Relaxed structures from a DFT study of Al(N(CH3)2)Cl2 adsorbed on Al/Sc-terminated Al3Sc(111)

They can include metastable forms and reference structures, such as a clean host or a free molecule. Learned potentials proposed many of the starting structures, and made any amorphous part.

A slab (Al49C2Cl2H6NSc16), relaxed in rev-vdW-DF2 with the first 32 atoms held:
76
Lattice="11.5808 0 0 -5.7904 10.0292 0 0 0 25" pbc="T T F"
Sc 0 0 6
Al 2.895 0 6
Sc 5.79 0 6
Al 8.686 0 6
Al -1.448 2.507 6
Al 1.448 2.507 6
Al 4.343 2.507 6
Al 7.238 2.507 6
Sc -2.895 5.015 6
Al 0 5.015 6
Sc 2.895 5.015 6
Al 5.79 5.015 6
Al -4.343 7.522 6
Al -1.448 7.522 6
Al 1.448 7.522 6
Al 4.343 7.522 6
Al 1.448 0.836 8.364
Al 4.343 0.836 8.364
Al 7.238 0.836 8.364
Al 10.133 0.836 8.364
Sc 0 3.343 8.364
Al 2.895 3.343 8.364
Sc 5.79 3.343 8.364
Al 8.686 3.343 8.364
Al -1.448 5.85 8.364
Al 1.448 5.85 8.364
Al 4.343 5.85 8.364
Al 7.238 5.85 8.364
Sc -2.895 8.358 8.364
Al 0 8.358 8.364
Sc 2.895 8.358 8.364
Al 5.79 8.358 8.364
Al -0.002 1.72 10.745
Sc 2.893 1.671 10.718
Sc 8.678 1.679 10.713
Sc 0.007 6.695 10.741
Al 1.468 9.2 10.737
Al 4.324 9.202 10.729
Al 5.785 1.715 10.767
Al -1.429 4.171 10.76
Al 1.427 4.164 10.761
Al 4.338 4.182 10.769
Al 7.199 4.17 10.766
Al -2.898 6.721 10.767
Al 2.89 6.718 10.807
Sc 5.771 6.703 10.789
Al -4.316 9.176 10.751
Al -1.471 9.177 10.768
Sc 0.016 0.013 13.005
Sc 8.675 5.012 13.061
Sc 0.021 10.012 13.051
Al 2.92 9.98 13.132
Al -1.441 2.516 13.241
Al 1.384 2.481 13.176
Al 4.405 2.465 13.183
Al 5.786 4.921 13.166
Al -0.056 4.95 13.18
Sc 2.874 4.969 13.168
Al 1.467 7.515 13.181
Al -4.265 7.592 13.223
Al 7.239 2.497 13.268
Al -1.452 7.528 13.26
Al -2.876 10.018 13.261
Al 4.465 7.55 13.601
Al 2.483 6.827 15.549
N 4.282 7.544 15.668
Cl 2.804 4.636 15.807
H 5.341 5.706 15.92
H 3.54 9.542 15.868
H 5.313 9.373 16.069
H 6.3 7.181 16.237
C 4.333 8.899 16.273
C 5.305 6.716 16.35
Cl 1.205 7.591 17.078
H 5.08 6.631 17.427
H 4.199 8.834 17.365

A slab (Al49C2Cl2H6NSc16), relaxed in rev-vdW-DF2 with the first 32 atoms held:
76
Lattice="11.5808 0 0 -5.7904 10.0292 0 0 0 25" pbc="T T F"
Sc 0 0 6
Al 2.895 0 6
Sc 5.79 0 6
Al 8.686 0 6
Al -1.448 2.507 6
Al 1.448 2.507 6
Al 4.343 2.507 6
Al 7.238 2.507 6
Sc -2.895 5.015 6
Al 0 5.015 6
Sc 2.895 5.015 6
Al 5.79 5.015 6
Al -4.343 7.522 6
Al -1.448 7.522 6
Al 1.448 7.522 6
Al 4.343 7.522 6
Al 1.448 0.836 8.364
Al 4.343 0.836 8.364
Al 7.238 0.836 8.364
Al 10.133 0.836 8.364
Sc 0 3.343 8.364
Al 2.895 3.343 8.364
Sc 5.79 3.343 8.364
Al 8.686 3.343 8.364
Al -1.448 5.85 8.364
Al 1.448 5.85 8.364
Al 4.343 5.85 8.364
Al 7.238 5.85 8.364
Sc -2.895 8.358 8.364
Al 0 8.358 8.364
Sc 2.895 8.358 8.364
Al 5.79 8.358 8.364
Sc 2.889 1.676 10.717
Sc 8.676 1.675 10.72
Al 1.426 4.155 10.747
Al 4.367 4.164 10.741
Al 2.888 6.716 10.742
Sc 5.781 6.689 10.715
Al -1.478 9.192 10.749
Al -0.008 1.716 10.77
Al 5.784 1.709 10.767
Al -1.461 4.175 10.77
Al 7.215 4.178 10.774
Al -2.894 6.707 10.807
Sc -0.004 6.658 10.781
Al -4.327 9.192 10.765
Al 1.454 9.18 10.754
Al 4.297 9.177 10.775
Sc 2.898 5.029 13.013
Sc -0.017 0.033 13.056
Sc 5.778 0.001 13.06
Al 1.49 7.572 13.143
Al 1.457 2.539 13.214
Al 4.35 2.526 13.245
Al 7.173 2.49 13.195
Al -1.429 2.559 13.152
Al 5.723 4.973 13.161
Sc 8.63 5.035 13.193
Al -4.383 7.61 13.175
Al -1.497 7.562 13.2
Al -2.914 10.024 13.246
Al 4.323 7.548 13.262
Al 2.875 10.023 13.264
Al 0.043 4.937 13.614
Al -1.543 6.373 15.567
N 0.003 5.215 15.68
Cl 8.307 4.984 15.82
H 1.324 6.893 15.815
H -1.027 3.374 16.015
H 2.112 5.295 16.02
C 1.201 5.886 16.239
H 0.735 3.312 16.296
C -0.17 3.935 16.409
Cl -1.553 7.837 17.123
H 1.11 5.987 17.333
H -0.334 4.124 17.484

A slab (Al49C2Cl2H6NSc16), relaxed in rev-vdW-DF2 with the first 32 atoms held:
76
Lattice="11.5808 0 0 -5.7904 10.0292 0 0 0 25" pbc="T T F"
Sc 0 0 6
Al 2.895 0 6
Sc 5.79 0 6
Al 8.686 0 6
Al -1.448 2.507 6
Al 1.448 2.507 6
Al 4.343 2.507 6
Al 7.238 2.507 6
Sc -2.895 5.015 6
Al 0 5.015 6
Sc 2.895 5.015 6
Al 5.79 5.015 6
Al -4.343 7.522 6
Al -1.448 7.522 6
Al 1.448 7.522 6
Al 4.343 7.522 6
Al 1.448 0.836 8.364
Al 4.343 0.836 8.364
Al 7.238 0.836 8.364
Al 10.133 0.836 8.364
Sc 0 3.343 8.364
Al 2.895 3.343 8.364
Sc 5.79 3.343 8.364
Al 8.686 3.343 8.364
Al -1.448 5.85 8.364
Al 1.448 5.85 8.364
Al 4.343 5.85 8.364
Al 7.238 5.85 8.364
Sc -2.895 8.358 8.364
Al 0 8.358 8.364
Sc 2.895 8.358 8.364
Al 5.79 8.358 8.364
Sc 2.888 1.68 10.713
Sc 8.677 1.679 10.71
Sc -0.008 6.692 10.708
Sc 5.796 6.682 10.735
Al -0.009 1.682 10.801
Al 5.783 1.716 10.773
Al -1.43 4.173 10.759
Al 1.405 4.163 10.775
Al 4.355 4.17 10.76
Al 7.21 4.164 10.759
Al -2.892 6.716 10.755
Al 2.88 6.714 10.754
Al -4.352 9.203 10.786
Al -1.492 9.177 10.771
Al 1.463 9.182 10.764
Al 4.33 9.184 10.824
Sc 5.772 0.005 13.057
Sc 2.883 5.022 13.066
Sc 8.664 5.029 13.064
Al -1.444 2.587 13.167
Al 1.425 2.566 13.215
Al -0.018 5.016 13.249
Al 5.75 4.968 13.184
Al -1.466 7.533 13.237
Al 1.448 7.543 13.236
Al 4.3 7.52 13.182
Al -4.299 7.558 13.204
Al -2.885 9.997 13.162
Al 2.819 10.006 13.166
Sc 11.558 0.016 13.326
Al 4.339 2.529 13.261
Al 7.211 2.522 13.268
Al 5.279 8.149 15.59
N 5.771 9.991 15.663
H 9.53 0.598 15.881
H -3.719 9.645 15.94
H 1.555 1.315 16.148
H -0.83 1.885 16.103
Cl 7.004 6.871 16.092
C 1.27 0.261 16.325
C 10.528 0.818 16.288
Cl 3.635 7.677 16.887
H 1.199 0.105 17.418
H 10.488 0.656 17.381

A slab (Al49C2Cl2H6NSc16), relaxed in rev-vdW-DF2 with the first 32 atoms held:
76
Lattice="11.5808 0 0 -5.7904 10.0292 0 0 0 25" pbc="T T F"
Sc 0 0 6
Al 2.895 0 6
Sc 5.79 0 6
Al 8.686 0 6
Al -1.448 2.507 6
Al 1.448 2.507 6
Al 4.343 2.507 6
Al 7.238 2.507 6
Sc -2.895 5.015 6
Al 0 5.015 6
Sc 2.895 5.015 6
Al 5.79 5.015 6
Al -4.343 7.522 6
Al -1.448 7.522 6
Al 1.448 7.522 6
Al 4.343 7.522 6
Al 1.448 0.836 8.364
Al 4.343 0.836 8.364
Al 7.238 0.836 8.364
Al 10.133 0.836 8.364
Sc 0 3.343 8.364
Al 2.895 3.343 8.364
Sc 5.79 3.343 8.364
Al 8.686 3.343 8.364
Al -1.448 5.85 8.364
Al 1.448 5.85 8.364
Al 4.343 5.85 8.364
Al 7.238 5.85 8.364
Sc -2.895 8.358 8.364
Al 0 8.358 8.364
Sc 2.895 8.358 8.364
Al 5.79 8.358 8.364
Al -0.007 1.722 10.747
Sc 2.891 1.679 10.716
Sc 8.681 1.669 10.716
Sc -0.014 6.69 10.741
Al -4.337 9.203 10.725
Al -1.475 9.2 10.74
Al 5.787 1.713 10.769
Al -1.439 4.167 10.756
Al 1.418 4.167 10.766
Al 4.37 4.173 10.761
Al 7.231 4.181 10.772
Al -2.897 6.715 10.806
Al 2.892 6.723 10.768
Sc 5.802 6.705 10.786
Al 1.461 9.177 10.766
Al 4.306 9.171 10.756
Sc 11.56 0.013 13.009
Sc 2.9 5.011 13.059
Al -2.932 9.977 13.126
Sc -0.024 10.012 13.053
Al -1.391 2.488 13.164
Al 7.178 2.46 13.193
Al 0.046 4.948 13.183
Al 5.782 4.925 13.162
Sc 8.703 4.97 13.166
Al -1.464 7.51 13.184
Al 4.265 7.581 13.234
Al 1.439 2.509 13.255
Al 4.345 2.505 13.256
Al 1.454 7.535 13.254
Al 2.864 10.017 13.256
Al 7.118 7.553 13.588
Al -2.492 6.835 15.548
N -4.293 7.547 15.657
Cl 8.784 4.645 15.812
H 6.241 5.702 15.911
H -3.562 9.549 15.863
H -5.336 9.371 16.047
H 5.27 7.17 16.22
C 6.269 6.713 16.338
C -4.356 8.902 16.26
Cl -1.224 7.61 17.081
H 6.491 6.632 17.416
H -4.232 8.839 17.354

A slab (Al49C2Cl2H6NSc16), relaxed in rev-vdW-DF2 with the first 32 atoms held:
76
Lattice="11.5808 0 0 -5.7904 10.0292 0 0 0 25" pbc="T T F"
Sc 0 0 6
Al 2.895 0 6
Sc 5.79 0 6
Al 8.686 0 6
Al -1.448 2.507 6
Al 1.448 2.507 6
Al 4.343 2.507 6
Al 7.238 2.507 6
Sc -2.895 5.015 6
Al 0 5.015 6
Sc 2.895 5.015 6
Al 5.79 5.015 6
Al -4.343 7.522 6
Al -1.448 7.522 6
Al 1.448 7.522 6
Al 4.343 7.522 6
Al 1.448 0.836 8.364
Al 4.343 0.836 8.364
Al 7.238 0.836 8.364
Al 10.133 0.836 8.364
Sc 0 3.343 8.364
Al 2.895 3.343 8.364
Sc 5.79 3.343 8.364
Al 8.686 3.343 8.364
Al -1.448 5.85 8.364
Al 1.448 5.85 8.364
Al 4.343 5.85 8.364
Al 7.238 5.85 8.364
Sc -2.895 8.358 8.364
Al 0 8.358 8.364
Sc 2.895 8.358 8.364
Al 5.79 8.358 8.364
Sc 2.891 1.671 10.719
Al 5.787 1.712 10.748
Sc 8.677 1.663 10.713
Al 1.428 4.16 10.748
Sc 5.783 6.684 10.719
Al -1.486 9.189 10.747
Al 1.461 9.177 10.737
Al -0.003 1.697 10.771
Al -1.44 4.175 10.806
Al 4.363 4.162 10.76
Al 7.222 4.164 10.777
Al -2.909 6.69 10.779
Sc -0.027 6.699 10.779
Al 2.884 6.707 10.753
Al -4.314 9.173 10.763
Al 4.301 9.167 10.773
Sc 5.801 0.002 13.009
Sc 2.885 5.006 13.063
Al 1.501 7.548 13.14
Sc 5.803 10.003 13.051
Al -1.407 2.44 13.184
Al 1.435 2.496 13.248
Al 4.356 2.515 13.244
Al 7.18 2.471 13.182
Al -0.005 4.951 13.194
Al 5.733 4.959 13.184
Sc 8.669 4.962 13.201
Al -4.301 7.529 13.159
Al -2.869 10.014 13.208
Al 4.336 7.513 13.271
Al 2.901 9.993 13.254
Al -1.486 7.607 13.622
Al -1.042 5.506 15.57
N -1.262 7.425 15.685
Cl 8.464 4.723 15.826
H 0.855 7.714 15.819
H -3.372 7.482 16.012
H -0.123 9.201 16.024
C -0.076 8.117 16.243
H -2.522 9.023 16.31
C -2.452 7.926 16.414
Cl 0.222 4.755 17.12
H -0.035 7.989 17.338
H -2.379 7.68 17.487
